Relaxed structures: Fm-3m NaCl(110) on I-42d ZnSnP2(110)

2 cells of NaCl(110) on 1 of ZnSnP2(110), with [1-12] along [1-11]; the film is strained by +1.6% and +1.4% in the plane and −1.0% along its normal. The learned potential PET-MAD placed the film on the substrate, for up to three pairs of terminations. DFT then relaxed up to 6 Å on each side of the interface, with the rest of the substrate held and the rest of the film rigid, and the same atoms of each slab alone.

The interface (20 Cl, 20 Na, 24 P, 12 Sn and 12 Zn atoms), relaxed in r2SCAN+rVV10:
88
Lattice="6.9057 0 0 -2.3148 6.5062 0 0 0 56" pbc="T T F"
P 1.235 3.892 7.091
P 5.887 0.788 7.155
Zn -0.829 3.083 7.748
Sn 1.399 6.217 7.715
Zn 2.241 3.29 9.186
P 4.525 3.985 9.242
Sn -2.284 6.495 9.302
P 2.356 0.92 9.412
P 1.199 4.122 11.201
Sn 5.744 3.244 11.317
Zn 1.151 6.502 11.327
P 5.72 0.732 11.4
P 2.25 0.742 13.213
Zn 0 0 13.3
Sn 2.296 3.253 13.3
P 4.646 4.138 13.387
P 5.803 0.884 15.204
Sn 3.453 0 15.291
Zn -1.157 3.253 15.291
P 1.093 3.995 15.378
P 4.546 3.995 17.195
Sn 0 0 17.282
Zn 2.296 3.253 17.282
P 2.351 0.884 17.369
P 1.193 4.138 19.185
Zn 3.453 0 19.273
Sn -1.157 3.253 19.273
P 5.703 0.742 19.36
P 2.25 0.742 21.176
Zn 0 0 21.263
Sn 2.296 3.253 21.263
P 4.646 4.138 21.35
P 5.803 0.884 23.167
Sn 3.453 0 23.254
Zn -1.157 3.253 23.254
P 1.093 3.995 23.341
P 4.545 3.989 25.149
Zn 2.297 3.253 25.232
Sn -2.312 6.503 25.243
P 2.356 0.885 25.339
P 1.155 4.199 27.11
Sn 5.744 3.24 27.233
Zn 3.414 0.061 27.307
P 5.695 0.732 27.323
Sn 2.403 3.088 28.94
Zn -2.096 6.437 28.988
P 2.414 0.676 29.332
P 4.68 4.065 29.337
Cl 1.587 3.795 31.346
Cl 6.286 0.44 31.428
Na 4.11 1.95 31.479
Na -0.647 5.376 31.54
Na 0.534 2.06 33.323
Na 2.85 5.339 33.342
Cl 2.847 0.46 33.43
Cl 5.129 3.691 33.398
Cl 6.294 0.454 35.317
Na 3.988 2.083 35.348
Cl 1.677 3.708 35.285
Na -0.628 5.331 35.343
Cl 2.836 0.455 37.278
Na 0.531 2.082 37.278
Cl 5.132 3.709 37.278
Na 2.827 5.335 37.278
Cl 6.289 0.455 39.222
Na 3.984 2.082 39.222
Cl 1.679 3.709 39.222
Na -0.626 5.335 39.222
Cl 2.836 0.455 41.166
Na 0.531 2.082 41.166
Cl 5.132 3.709 41.166
Na 2.827 5.335 41.166
Cl 6.289 0.455 43.109
Na 3.984 2.082 43.109
Cl 1.679 3.709 43.109
Na -0.626 5.335 43.109
Na 0.53 2.082 45.022
Na 2.825 5.335 45.022
Cl 2.838 0.455 45.067
Cl 5.134 3.708 45.067
Cl 6.294 0.455 46.98
Cl 1.684 3.708 46.98
Na 3.993 2.084 47.072
Na -0.617 5.337 47.072
Na 0.535 2.079 48.762
Na 2.83 5.332 48.762
Cl 2.846 0.455 48.954
Cl 5.142 3.708 48.954

The strained slab of Fm-3m NaCl(110) alone (20 Cl and 20 Na atoms), relaxed in r2SCAN+rVV10:
40
Lattice="6.9057 0 0 -2.3148 6.5062 0 0 0 30.72" pbc="T T F"
Cl 6.291 0.461 6.592
Cl 1.673 3.717 6.602
Na 3.982 2.091 6.784
Na -0.625 5.34 6.787
Na 0.525 2.087 8.479
Na 2.821 5.343 8.477
Cl 2.836 0.467 8.575
Cl 5.125 3.717 8.575
Cl 6.284 0.465 10.493
Na 3.984 2.089 10.537
Cl 1.671 3.718 10.5
Na -0.63 5.344 10.537
Cl 2.827 0.469 12.451
Na 0.522 2.095 12.451
Cl 5.123 3.722 12.451
Na 2.817 5.348 12.451
Cl 6.28 0.469 14.395
Na 3.975 2.095 14.395
Cl 1.67 3.722 14.395
Na -0.635 5.348 14.395
Cl 2.827 0.469 16.339
Na 0.522 2.095 16.339
Cl 5.123 3.722 16.339
Na 2.817 5.348 16.339
Cl 6.28 0.469 18.282
Na 3.975 2.095 18.282
Cl 1.67 3.722 18.282
Na -0.635 5.348 18.282
Cl 2.829 0.469 20.24
Na 0.521 2.095 20.196
Cl 5.125 3.722 20.24
Na 2.817 5.348 20.196
Cl 6.285 0.468 22.153
Na 3.984 2.097 22.245
Cl 1.675 3.721 22.153
Na -0.626 5.351 22.245
Na 0.526 2.093 23.935
Na 2.821 5.346 23.935
Cl 2.837 0.468 24.128
Cl 5.133 3.721 24.128
